Relaxed structures from a DFT study of Al(CH3)3 adsorbed on Al-terminated θ-CuAl2(001) precovered with 4.1 CH3 per nm²

They can include metastable forms and reference structures, such as a clean host or a free molecule. Learned potentials proposed many of the starting structures, and made any amorphous part.

A slab (Al65C9Cu24H27), relaxed in rev-vdW-DF2 with the first 48 atoms held:
125
Lattice="12.0884 0 0 0 12.0884 0 0 0 27.5" pbc="T T F"
Al 3.979 0.957 6
Al 10.023 0.957 6
Al 0.957 2.065 6
Al 7.001 2.065 6
Al 5.088 3.979 6
Al 11.132 3.979 6
Al 2.065 5.088 6
Al 8.11 5.088 6
Al 3.979 7.001 6
Al 10.023 7.001 6
Al 0.957 8.11 6
Al 7.001 8.11 6
Al 5.088 10.023 6
Al 11.132 10.023 6
Al 2.065 11.132 6
Al 8.11 11.132 6
Cu 0 0 7.218
Cu 6.044 0 7.218
Cu 3.022 3.022 7.218
Cu 9.066 3.022 7.218
Cu 0 6.044 7.218
Cu 6.044 6.044 7.218
Cu 3.022 9.066 7.218
Cu 9.066 9.066 7.218
Al 2.065 0.957 8.435
Al 8.11 0.957 8.435
Al 5.088 2.065 8.435
Al 11.132 2.065 8.435
Al 0.957 3.979 8.435
Al 7.001 3.979 8.435
Al 3.979 5.088 8.435
Al 10.023 5.088 8.435
Al 2.065 7.001 8.435
Al 8.11 7.001 8.435
Al 5.088 8.11 8.435
Al 11.132 8.11 8.435
Al 0.957 10.023 8.435
Al 7.001 10.023 8.435
Al 3.979 11.132 8.435
Al 10.023 11.132 8.435
Cu 0 0 9.653
Cu 6.044 0 9.653
Cu 3.022 3.022 9.653
Cu 9.066 3.022 9.653
Cu 0 6.044 9.653
Cu 6.044 6.044 9.653
Cu 3.022 9.066 9.653
Cu 9.066 9.066 9.653
Al 9.963 0.901 10.745
Al 8.177 5.142 10.717
Al 11.154 9.967 10.747
Al 3.983 0.939 10.78
Al 0.933 2.101 10.804
Al 5.106 3.977 10.803
Al 0.998 8.049 10.825
Al 7 8.136 10.788
Al 5.072 10.039 10.817
Al 2.09 11.117 10.795
Al 7.042 2.016 10.902
Al 11.096 4.028 10.916
Al 2.081 5.116 10.87
Al 3.955 6.985 10.88
Al 10.082 7.037 10.868
Al 8.063 11.085 10.899
Cu 9.091 2.996 12.112
Cu 3.066 3.062 12.138
Cu 6.02 6.057 12.108
Cu 9.092 9.056 12.13
Cu 0.02 12.059 12.071
Cu 12.055 6.038 12.211
Cu 3.015 9.06 12.157
Cu 6.076 12.03 12.23
Al 2.245 0.789 12.938
Al 5.185 2.074 13.023
Al 7.106 4.02 13.037
Al 8.262 6.794 12.978
Al 5.324 8.289 12.967
Al 0.694 9.891 12.957
Al 9.917 11.31 12.984
Al 11.137 1.987 13.078
Al 0.914 3.845 13.066
Al 4.464 4.661 13.53
Al 1.599 7.417 13.496
Al 4.174 10.893 13.462
Al 8.035 1.143 13.566
Al 10.148 4.838 13.585
Al 10.848 7.94 13.595
Al 7.285 10.153 13.566
C 1.939 7.215 15.443
Al 2.771 0.035 15.474
C 7.803 1.56 15.515
C 10.353 4.479 15.545
C 4.424 5.006 15.486
H 5.162 10.125 15.457
C 7.632 10.168 15.546
C 10.546 7.95 15.574
C 4.117 10.439 15.602
H 7.846 2.64 15.724
H 4.79 6.02 15.707
H 3.003 7.288 15.702
H 3.504 9.534 15.712
H 0.788 10.416 15.736
H 10.25 3.409 15.78
H 1.556 6.259 15.831
H 9.504 7.73 15.847
H 8.704 10.295 15.759
H 6.846 1.181 15.908
H 11.334 4.813 15.917
H 3.436 4.88 15.947
H 4.609 1.846 15.974
H 5.111 4.288 15.96
H 1.402 8.025 15.96
H 10.793 8.954 15.96
H 7.323 9.201 15.977
H 8.612 1.075 16.085
H 9.578 5.028 16.105
H 11.194 7.225 16.086
H 7.095 10.968 16.077
H 0.255 12.072 16.094
C 1.095 11.366 16.205
H 2.989 2.457 16.347
C 3.627 1.561 16.386
H 4.187 10.923 16.599
H 1.222 11.169 17.284
H 3.783 1.319 17.452

A slab (Al65C9Cu24H27), relaxed in rev-vdW-DF2 with the first 48 atoms held:
125
Lattice="12.0884 0 0 0 12.0884 0 0 0 27.5" pbc="T T F"
Al 3.979 0.957 6
Al 10.023 0.957 6
Al 0.957 2.065 6
Al 7.001 2.065 6
Al 5.088 3.979 6
Al 11.132 3.979 6
Al 2.065 5.088 6
Al 8.11 5.088 6
Al 3.979 7.001 6
Al 10.023 7.001 6
Al 0.957 8.11 6
Al 7.001 8.11 6
Al 5.088 10.023 6
Al 11.132 10.023 6
Al 2.065 11.132 6
Al 8.11 11.132 6
Cu 0 0 7.218
Cu 6.044 0 7.218
Cu 3.022 3.022 7.218
Cu 9.066 3.022 7.218
Cu 0 6.044 7.218
Cu 6.044 6.044 7.218
Cu 3.022 9.066 7.218
Cu 9.066 9.066 7.218
Al 2.065 0.957 8.435
Al 8.11 0.957 8.435
Al 5.088 2.065 8.435
Al 11.132 2.065 8.435
Al 0.957 3.979 8.435
Al 7.001 3.979 8.435
Al 3.979 5.088 8.435
Al 10.023 5.088 8.435
Al 2.065 7.001 8.435
Al 8.11 7.001 8.435
Al 5.088 8.11 8.435
Al 11.132 8.11 8.435
Al 0.957 10.023 8.435
Al 7.001 10.023 8.435
Al 3.979 11.132 8.435
Al 10.023 11.132 8.435
Cu 0 0 9.653
Cu 6.044 0 9.653
Cu 3.022 3.022 9.653
Cu 9.066 3.022 9.653
Cu 0 6.044 9.653
Cu 6.044 6.044 9.653
Cu 3.022 9.066 9.653
Cu 9.066 9.066 9.653
Al 2.124 11.181 10.729
Al 9.979 0.937 10.811
Al 7.038 2.025 10.841
Al 0.928 2.082 10.807
Al 5.116 3.932 10.769
Al 11.078 4.011 10.842
Al 2.068 5.093 10.791
Al 3.956 6.971 10.779
Al 9.974 6.962 10.836
Al 0.951 8.117 10.825
Al 7.012 8.122 10.815
Al 11.103 10.045 10.829
Al 8.13 11.168 10.817
Al 4.019 0.977 10.866
Al 8.12 5.093 10.873
Al 5.057 10.075 10.902
Cu 3.046 2.98 12.105
Cu 9.037 3.014 12.137
Cu 6.073 6.065 12.124
Cu 3.028 9.046 12.123
Cu 9.077 9.091 12.136
Cu 12.032 12.078 12.112
Cu 6.005 0.052 12.202
Cu 0.008 6.026 12.166
Al 2.203 0.733 12.975
Al 11.189 2.053 13.029
Al 6.735 3.883 12.991
Al 3.834 5.195 12.956
Al 5.092 8.15 13.019
Al 11.23 8.144 12.971
Al 1.036 10.07 13.036
Al 6.96 10.052 13.019
Al 0.998 3.903 13.065
Al 1.928 7.175 13.399
Al 7.642 1.41 13.519
Al 10.434 4.653 13.489
Al 7.704 7.444 13.497
Al 10.475 10.699 13.539
Al 4.808 1.942 13.588
Al 4.081 10.928 13.575
C 10.024 4.737 15.432
C 8.079 7.399 15.449
H 1.849 8.597 15.426
C 8.059 1.254 15.457
Al 2.927 5.744 15.464
C 4.327 10.523 15.527
C 10.249 10.789 15.514
C 4.506 1.904 15.568
H 8.94 4.74 15.612
C 1.657 7.52 15.56
H 9.14 1.242 15.652
H 0.575 7.357 15.666
H 9.158 7.448 15.659
H 4.259 9.446 15.749
H 9.194 10.783 15.823
H 7.613 0.362 15.922
H 3.498 1.569 15.855
H 1.965 3.343 15.937
H 10.435 3.823 15.89
H 10.461 5.605 15.946
H 7.614 8.301 15.881
H 10.729 9.895 15.943
H 5.303 10.875 15.898
H 10.733 11.676 15.949
H 7.638 2.143 15.953
H 4.652 2.925 15.96
H 0.652 4.544 16.027
H 7.659 6.524 15.962
H 5.077 7.124 16.044
H 5.234 1.249 16.069
H 3.546 11.041 16.107
C 1.72 4.374 16.234
H 5.366 5.391 16.269
C 4.614 6.188 16.395
H 2.079 7.342 16.573
H 1.845 4.423 17.332
H 4.43 6.295 17.479

A slab (Al65C9Cu24H27), relaxed in rev-vdW-DF2 with the first 48 atoms held:
125
Lattice="12.0884 0 0 0 12.0884 0 0 0 27.5" pbc="T T F"
Al 3.979 0.957 6
Al 10.023 0.957 6
Al 0.957 2.065 6
Al 7.001 2.065 6
Al 5.088 3.979 6
Al 11.132 3.979 6
Al 2.065 5.088 6
Al 8.11 5.088 6
Al 3.979 7.001 6
Al 10.023 7.001 6
Al 0.957 8.11 6
Al 7.001 8.11 6
Al 5.088 10.023 6
Al 11.132 10.023 6
Al 2.065 11.132 6
Al 8.11 11.132 6
Cu 0 0 7.218
Cu 6.044 0 7.218
Cu 3.022 3.022 7.218
Cu 9.066 3.022 7.218
Cu 0 6.044 7.218
Cu 6.044 6.044 7.218
Cu 3.022 9.066 7.218
Cu 9.066 9.066 7.218
Al 2.065 0.957 8.435
Al 8.11 0.957 8.435
Al 5.088 2.065 8.435
Al 11.132 2.065 8.435
Al 0.957 3.979 8.435
Al 7.001 3.979 8.435
Al 3.979 5.088 8.435
Al 10.023 5.088 8.435
Al 2.065 7.001 8.435
Al 8.11 7.001 8.435
Al 5.088 8.11 8.435
Al 11.132 8.11 8.435
Al 0.957 10.023 8.435
Al 7.001 10.023 8.435
Al 3.979 11.132 8.435
Al 10.023 11.132 8.435
Cu 0 0 9.653
Cu 6.044 0 9.653
Cu 3.022 3.022 9.653
Cu 9.066 3.022 9.653
Cu 0 6.044 9.653
Cu 6.044 6.044 9.653
Cu 3.022 9.066 9.653
Cu 9.066 9.066 9.653
Al 3.944 6.966 10.748
Al 9.968 6.981 10.734
Al 2.108 11.162 10.698
Al 3.993 0.968 10.797
Al 0.968 2.067 10.847
Al 7.024 2.065 10.787
Al 5.098 3.992 10.805
Al 11.137 3.982 10.818
Al 2.047 5.062 10.835
Al 11.129 10.046 10.824
Al 8.152 11.2 10.813
Al 10.018 0.974 10.88
Al 8.079 5.062 10.851
Al 0.979 8.105 10.864
Al 7.036 8.09 10.88
Al 5.083 10.043 10.852
Cu 6.027 0.035 12.13
Cu 12.081 0.02 12.132
Cu 0.054 6.072 12.13
Cu 3.055 9.05 12.112
Cu 9.084 9.139 12.144
Cu 9.055 3.053 12.151
Cu 6.11 6.004 12.179
Cu 2.98 3.011 12.287
Al 2.311 0.638 12.986
Al 11.258 2.219 13.028
Al 5.28 2.352 12.961
Al 3.809 5.347 12.996
Al 9.882 5.362 12.971
Al 5.094 8.077 13.045
Al 11.159 8.097 13.03
Al 1.039 10.038 13.001
Al 6.939 9.996 12.975
Al 0.948 4.151 13.348
Al 7.747 1.356 13.433
Al 7.27 4.234 13.618
Al 1.935 7.244 13.565
Al 7.962 7.283 13.587
Al 10.528 10.693 13.564
Al 4.222 10.869 13.593
Al 2.64 2.835 14.979
C 7.894 0.83 15.342
H 0.454 5.172 15.264
H 0.847 0.846 15.396
C 1.073 4.288 15.505
C 1.711 7.66 15.521
C 7.808 7.738 15.535
C 10.526 10.918 15.542
H 8.004 11.834 15.477
C 7.564 4.388 15.597
C 4.497 10.727 15.574
H 1.887 8.73 15.716
H 7.959 8.817 15.698
H 6.945 1.124 15.821
C 1.784 1.232 15.827
H 4.62 4.412 15.762
H 8.605 4.655 15.837
H 10.503 11.973 15.847
H 8.716 1.333 15.872
H 0.711 7.416 15.915
H 5.3 10.03 15.859
H 11.462 10.476 15.92
H 2.473 0.389 15.976
H 5.022 2.709 16.038
C 4.195 3.436 16.043
H 0.401 3.59 16.025
H 6.825 7.472 15.953
H 9.688 10.398 16.03
H 4.758 11.72 15.976
H 7.343 3.423 16.076
H 6.908 5.143 16.052
H 2.454 7.093 16.106
H 8.577 7.199 16.112
H 3.572 10.395 16.072
H 1.808 4.703 16.215
H 1.532 1.618 16.835
H 3.85 3.517 17.091

A slab (Al65C9Cu24H27), relaxed in rev-vdW-DF2 with the first 48 atoms held:
125
Lattice="12.0884 0 0 0 12.0884 0 0 0 27.5" pbc="T T F"
Al 3.979 0.957 6
Al 10.023 0.957 6
Al 0.957 2.065 6
Al 7.001 2.065 6
Al 5.088 3.979 6
Al 11.132 3.979 6
Al 2.065 5.088 6
Al 8.11 5.088 6
Al 3.979 7.001 6
Al 10.023 7.001 6
Al 0.957 8.11 6
Al 7.001 8.11 6
Al 5.088 10.023 6
Al 11.132 10.023 6
Al 2.065 11.132 6
Al 8.11 11.132 6
Cu 0 0 7.218
Cu 6.044 0 7.218
Cu 3.022 3.022 7.218
Cu 9.066 3.022 7.218
Cu 0 6.044 7.218
Cu 6.044 6.044 7.218
Cu 3.022 9.066 7.218
Cu 9.066 9.066 7.218
Al 2.065 0.957 8.435
Al 8.11 0.957 8.435
Al 5.088 2.065 8.435
Al 11.132 2.065 8.435
Al 0.957 3.979 8.435
Al 7.001 3.979 8.435
Al 3.979 5.088 8.435
Al 10.023 5.088 8.435
Al 2.065 7.001 8.435
Al 8.11 7.001 8.435
Al 5.088 8.11 8.435
Al 11.132 8.11 8.435
Al 0.957 10.023 8.435
Al 7.001 10.023 8.435
Al 3.979 11.132 8.435
Al 10.023 11.132 8.435
Cu 0 0 9.653
Cu 6.044 0 9.653
Cu 3.022 3.022 9.653
Cu 9.066 3.022 9.653
Cu 0 6.044 9.653
Cu 6.044 6.044 9.653
Cu 3.022 9.066 9.653
Cu 9.066 9.066 9.653
Al 5.146 3.944 10.741
Al 3.972 0.97 10.85
Al 9.994 0.953 10.78
Al 7.03 2.038 10.834
Al 11.156 3.939 10.761
Al 2.058 5.087 10.838
Al 3.995 7.037 10.814
Al 10.013 7.026 10.806
Al 0.918 8.184 10.799
Al 6.967 8.178 10.792
Al 2.07 11.124 10.794
Al 8.087 11.115 10.819
Al 0.958 2.059 10.853
Al 8.072 5.068 10.872
Al 5.111 10.033 10.854
Al 11.141 10.03 10.876
Cu 8.982 3.007 12.13
Cu 6.037 6.105 12.123
Cu 12.05 6.13 12.114
Cu 3.058 9.08 12.108
Cu 9.084 9.103 12.13
Cu 0.024 12.083 12.14
Cu 6.09 0.029 12.175
Cu 2.953 3.014 12.256
Al 11.13 2.158 13.048
Al 5.311 2.334 12.97
Al 3.988 5.106 12.982
Al 9.986 5.052 13.003
Al 2.07 6.955 12.954
Al 8.111 6.979 12.963
Al 3.92 11.282 13.008
Al 9.912 11.393 12.986
Al 0.8 4.108 13.234
Al 1.971 0.992 13.314
Al 1.324 10.323 13.38
Al 4.645 7.704 13.52
Al 10.658 7.681 13.535
Al 7.418 10.453 13.468
Al 7.956 1.218 13.592
Al 7.147 4.239 13.577
Al 2.681 3.115 14.844
H 0.318 5.124 15.114
H 1.033 0.592 15.341
C 1.179 9.921 15.326
C 1.183 4.513 15.435
C 7.303 9.959 15.39
C 7.483 4.742 15.497
C 10.691 7.865 15.521
C 4.639 7.965 15.496
H 1.126 8.841 15.518
H 7.144 8.883 15.541
C 1.863 1.289 15.55
C 7.927 1.396 15.59
H 7.161 5.779 15.691
H 8.549 4.672 15.768
H 10.659 8.916 15.84
H 4.703 9.024 15.78
H 8.275 10.214 15.843
H 2.1 10.293 15.803
H 0.318 10.397 15.819
H 8.625 2.184 15.913
H 1.89 5.249 15.854
H 9.788 7.367 15.91
H 3.678 7.575 15.87
H 6.517 10.508 15.93
H 8.258 0.447 16.036
H 2.691 0.698 15.968
H 6.935 1.635 16.001
H 5.448 7.42 16.006
H 11.568 7.392 15.987
H 4.562 4.424 16.098
H 4.859 2.676 16.19
C 4.071 3.444 16.203
H 6.921 4.083 16.174
H 0.771 3.896 16.252
H 1.441 1.903 16.369
H 3.592 3.417 17.198

A slab (Al65C9Cu24H27), relaxed in rev-vdW-DF2 with the first 48 atoms held:
125
Lattice="12.0884 0 0 0 12.0884 0 0 0 27.5" pbc="T T F"
Al 3.979 0.957 6
Al 10.023 0.957 6
Al 0.957 2.065 6
Al 7.001 2.065 6
Al 5.088 3.979 6
Al 11.132 3.979 6
Al 2.065 5.088 6
Al 8.11 5.088 6
Al 3.979 7.001 6
Al 10.023 7.001 6
Al 0.957 8.11 6
Al 7.001 8.11 6
Al 5.088 10.023 6
Al 11.132 10.023 6
Al 2.065 11.132 6
Al 8.11 11.132 6
Cu 0 0 7.218
Cu 6.044 0 7.218
Cu 3.022 3.022 7.218
Cu 9.066 3.022 7.218
Cu 0 6.044 7.218
Cu 6.044 6.044 7.218
Cu 3.022 9.066 7.218
Cu 9.066 9.066 7.218
Al 2.065 0.957 8.435
Al 8.11 0.957 8.435
Al 5.088 2.065 8.435
Al 11.132 2.065 8.435
Al 0.957 3.979 8.435
Al 7.001 3.979 8.435
Al 3.979 5.088 8.435
Al 10.023 5.088 8.435
Al 2.065 7.001 8.435
Al 8.11 7.001 8.435
Al 5.088 8.11 8.435
Al 11.132 8.11 8.435
Al 0.957 10.023 8.435
Al 7.001 10.023 8.435
Al 3.979 11.132 8.435
Al 10.023 11.132 8.435
Cu 0 0 9.653
Cu 6.044 0 9.653
Cu 3.022 3.022 9.653
Cu 9.066 3.022 9.653
Cu 0 6.044 9.653
Cu 6.044 6.044 9.653
Cu 3.022 9.066 9.653
Cu 9.066 9.066 9.653
Al 3.951 0.932 10.723
Al 2.118 5.117 10.702
Al 9.976 0.925 10.813
Al 7.013 2.054 10.826
Al 11.109 3.983 10.829
Al 8.131 5.111 10.842
Al 4.013 7.011 10.822
Al 9.972 6.975 10.814
Al 0.953 8.112 10.845
Al 7.019 8.092 10.81
Al 5.082 9.994 10.837
Al 11.096 10.051 10.822
Al 2.074 11.151 10.757
Al 0.974 2.046 10.876
Al 5.065 3.999 10.883
Al 8.121 11.147 10.852
Cu 12.08 0.006 12.136
Cu 3.021 3.002 12.103
Cu 12.039 6.034 12.125
Cu 9.056 9.093 12.117
Cu 6.059 12.069 12.126
Cu 9.063 3.018 12.156
Cu 6.025 6.038 12.177
Cu 3.053 9.017 12.258
Al 2.261 6.663 12.947
Al 5.018 2.017 13.041
Al 11.205 2.079 12.99
Al 6.918 3.936 13.014
Al 1.025 3.995 13.025
Al 11.184 8.118 13.001
Al 6.815 9.91 12.995
Al 0.949 10.019 13.012
Al 3.741 11.39 12.971
Al 7.792 7.353 13.394
Al 4.997 7.941 13.405
Al 7.67 1.355 13.509
Al 10.429 10.729 13.494
Al 1.894 1.171 13.577
Al 10.487 4.629 13.556
Al 4.117 4.804 13.582
Al 2.903 8.751 14.974
H 0.907 6.865 15.23
C 8.234 7.227 15.333
H 5.462 6.937 15.438
C 7.873 1.194 15.481
C 1.586 1.538 15.527
C 4.311 4.413 15.546
C 10.291 4.645 15.539
H 9.319 7.179 15.503
C 4.812 7.821 15.546
C 10.197 10.883 15.463
H 1.258 2.568 15.737
H 8.884 1.457 15.824
H 4.134 3.346 15.754
H 7.772 6.371 15.847
C 1.461 7.623 15.805
H 7.869 8.151 15.809
H 9.18 10.621 15.787
H 4.058 10.994 15.809
H 10.437 11.885 15.848
H 7.627 0.19 15.853
H 0.819 0.855 15.93
H 7.167 1.907 15.937
H 10.784 3.737 15.923
H 9.24 4.617 15.859
H 5.306 4.665 15.948
H 10.894 10.166 15.927
H 10.775 5.516 16.007
H 5.42 8.632 15.969
H 2.518 1.36 16.087
H 3.559 4.987 16.113
C 3.18 10.379 16.073
H 2.303 11.042 16.086
H 0.712 8.336 16.195
H 4.107 7.474 16.325
H 1.901 7.1 16.674
H 3.336 10.022 17.108

A slab (Al65C9Cu24H27), relaxed in rev-vdW-DF2 with the first 48 atoms held:
125
Lattice="12.0884 0 0 0 12.0884 0 0 0 27.5" pbc="T T F"
Al 3.979 0.957 6
Al 10.023 0.957 6
Al 0.957 2.065 6
Al 7.001 2.065 6
Al 5.088 3.979 6
Al 11.132 3.979 6
Al 2.065 5.088 6
Al 8.11 5.088 6
Al 3.979 7.001 6
Al 10.023 7.001 6
Al 0.957 8.11 6
Al 7.001 8.11 6
Al 5.088 10.023 6
Al 11.132 10.023 6
Al 2.065 11.132 6
Al 8.11 11.132 6
Cu 0 0 7.218
Cu 6.044 0 7.218
Cu 3.022 3.022 7.218
Cu 9.066 3.022 7.218
Cu 0 6.044 7.218
Cu 6.044 6.044 7.218
Cu 3.022 9.066 7.218
Cu 9.066 9.066 7.218
Al 2.065 0.957 8.435
Al 8.11 0.957 8.435
Al 5.088 2.065 8.435
Al 11.132 2.065 8.435
Al 0.957 3.979 8.435
Al 7.001 3.979 8.435
Al 3.979 5.088 8.435
Al 10.023 5.088 8.435
Al 2.065 7.001 8.435
Al 8.11 7.001 8.435
Al 5.088 8.11 8.435
Al 11.132 8.11 8.435
Al 0.957 10.023 8.435
Al 7.001 10.023 8.435
Al 3.979 11.132 8.435
Al 10.023 11.132 8.435
Cu 0 0 9.653
Cu 6.044 0 9.653
Cu 3.022 3.022 9.653
Cu 9.066 3.022 9.653
Cu 0 6.044 9.653
Cu 6.044 6.044 9.653
Cu 3.022 9.066 9.653
Cu 9.066 9.066 9.653
Al 8.17 5.146 10.721
Al 3.971 0.933 10.789
Al 9.961 0.911 10.752
Al 0.917 2.107 10.786
Al 5.099 3.985 10.797
Al 0.982 8.059 10.822
Al 7.006 8.118 10.819
Al 5.1 10.019 10.772
Al 11.139 9.973 10.767
Al 2.075 11.124 10.813
Al 7.04 2.045 10.883
Al 11.084 4.042 10.922
Al 2.086 5.126 10.868
Al 3.958 6.996 10.889
Al 10.076 7.041 10.872
Al 8.074 11.084 10.88
Cu 3.047 3.047 12.126
Cu 9.079 3.019 12.119
Cu 5.998 6.084 12.138
Cu 2.99 9.05 12.133
Cu 9.067 9.06 12.148
Cu 12.087 12.066 12.088
Cu 12.064 6.05 12.213
Cu 6.124 12.072 12.169
Al 5.168 2.064 13.021
Al 0.904 3.849 13.047
Al 7.077 4.031 13.039
Al 8.263 6.785 13
Al 5.27 8.361 13.009
Al 0.704 9.909 12.977
Al 9.885 11.312 12.997
Al 2.114 0.897 13.074
Al 11.117 2.001 13.078
Al 4.006 11.136 13.113
Al 4.414 4.657 13.486
Al 1.604 7.422 13.502
Al 8.022 1.168 13.573
Al 10.162 4.855 13.595
Al 10.843 7.947 13.594
Al 7.224 10.207 13.581
C 2.001 7.311 15.443
C 7.769 1.595 15.516
C 10.449 4.499 15.545
C 4.173 4.815 15.464
C 10.551 8.018 15.57
C 7.4 10.251 15.57
H 7.795 2.678 15.716
H 3.052 7.555 15.655
H 10.26 3.447 15.806
H 3.186 4.486 15.82
H 11.481 4.741 15.846
H 4.332 5.861 15.766
H 9.506 7.816 15.846
H 6.815 1.202 15.901
H 4.938 4.144 15.889
H 7.459 5.384 15.945
H 1.764 6.339 15.897
H 6.696 6.994 15.877
H 1.381 8.075 15.938
H 10.805 9.034 15.917
H 7.413 9.213 15.937
H 8.303 10.755 15.942
H 6.52 10.751 16.01
H 8.58 1.129 16.1
H 9.769 5.126 16.141
H 11.192 7.304 16.108
C 7.054 6.204 16.562
H 7.903 6.627 17.128
Al 5.61 5.578 17.763
H 6.286 3.066 17.924
H 4.304 7.831 17.898
C 5.723 3.778 18.549
C 4.351 6.904 18.491
H 3.325 6.512 18.578
H 4.729 3.344 18.744
H 6.241 3.82 19.524
H 4.662 7.194 19.51

A slab (Al64C6Cu24H18), relaxed in rev-vdW-DF2 with the first 48 atoms held:
112
Lattice="12.0884 0 0 0 12.0884 0 0 0 27.5" pbc="T T F"
Al 3.979 0.957 6
Al 10.023 0.957 6
Al 0.957 2.065 6
Al 7.001 2.065 6
Al 5.088 3.979 6
Al 11.132 3.979 6
Al 2.065 5.088 6
Al 8.11 5.088 6
Al 3.979 7.001 6
Al 10.023 7.001 6
Al 0.957 8.11 6
Al 7.001 8.11 6
Al 5.088 10.023 6
Al 11.132 10.023 6
Al 2.065 11.132 6
Al 8.11 11.132 6
Cu 0 0 7.218
Cu 6.044 0 7.218
Cu 3.022 3.022 7.218
Cu 9.066 3.022 7.218
Cu 0 6.044 7.218
Cu 6.044 6.044 7.218
Cu 3.022 9.066 7.218
Cu 9.066 9.066 7.218
Al 2.065 0.957 8.435
Al 8.11 0.957 8.435
Al 5.088 2.065 8.435
Al 11.132 2.065 8.435
Al 0.957 3.979 8.435
Al 7.001 3.979 8.435
Al 3.979 5.088 8.435
Al 10.023 5.088 8.435
Al 2.065 7.001 8.435
Al 8.11 7.001 8.435
Al 5.088 8.11 8.435
Al 11.132 8.11 8.435
Al 0.957 10.023 8.435
Al 7.001 10.023 8.435
Al 3.979 11.132 8.435
Al 10.023 11.132 8.435
Cu 0 0 9.653
Cu 6.044 0 9.653
Cu 3.022 3.022 9.653
Cu 9.066 3.022 9.653
Cu 0 6.044 9.653
Cu 6.044 6.044 9.653
Cu 3.022 9.066 9.653
Cu 9.066 9.066 9.653
Al 8.17 5.143 10.718
Al 3.969 0.936 10.787
Al 9.963 0.909 10.753
Al 0.924 2.106 10.791
Al 5.09 3.996 10.816
Al 0.981 8.056 10.82
Al 7.005 8.12 10.818
Al 5.099 10.018 10.771
Al 11.141 9.974 10.766
Al 2.075 11.123 10.815
Al 7.037 2.049 10.875
Al 11.089 4.036 10.918
Al 2.082 5.124 10.871
Al 3.956 6.995 10.883
Al 10.078 7.04 10.868
Al 8.077 11.085 10.877
Cu 9.083 3.007 12.115
Cu 3.057 3.061 12.141
Cu 5.992 6.081 12.14
Cu 2.985 9.047 12.132
Cu 9.074 9.059 12.144
Cu 0.004 12.064 12.09
Cu 12.056 6.045 12.214
Cu 6.125 12.067 12.164
Al 5.18 2.061 13.011
Al 7.094 4.029 13.037
Al 8.263 6.788 12.981
Al 5.26 8.354 13.004
Al 0.7 9.901 12.98
Al 9.889 11.309 12.996
Al 2.12 0.901 13.074
Al 11.124 2 13.077
Al 0.906 3.853 13.058
Al 4.005 11.135 13.109
Al 1.606 7.412 13.495
Al 8.021 1.157 13.567
Al 4.46 4.637 13.556
Al 10.15 4.845 13.587
Al 10.844 7.944 13.596
Al 7.224 10.196 13.563
C 2.031 7.242 15.425
C 7.763 1.564 15.514
C 4.289 4.77 15.531
C 10.346 4.512 15.551
H 3.111 7.287 15.619
C 10.541 8.004 15.573
C 7.387 10.196 15.555
H 7.76 2.644 15.725
H 10.261 3.444 15.802
H 6.821 1.14 15.896
H 3.251 4.681 15.879
H 11.318 4.872 15.925
H 4.708 5.708 15.923
H 1.632 6.321 15.874
H 9.524 7.702 15.862
H 1.56 8.099 15.932
H 10.692 9.045 15.906
H 7.396 9.147 15.894
H 8.289 10.688 15.945
H 4.864 3.936 15.963
H 6.506 10.684 16
H 8.588 1.113 16.091
H 9.556 5.054 16.096
H 11.255 7.368 16.117
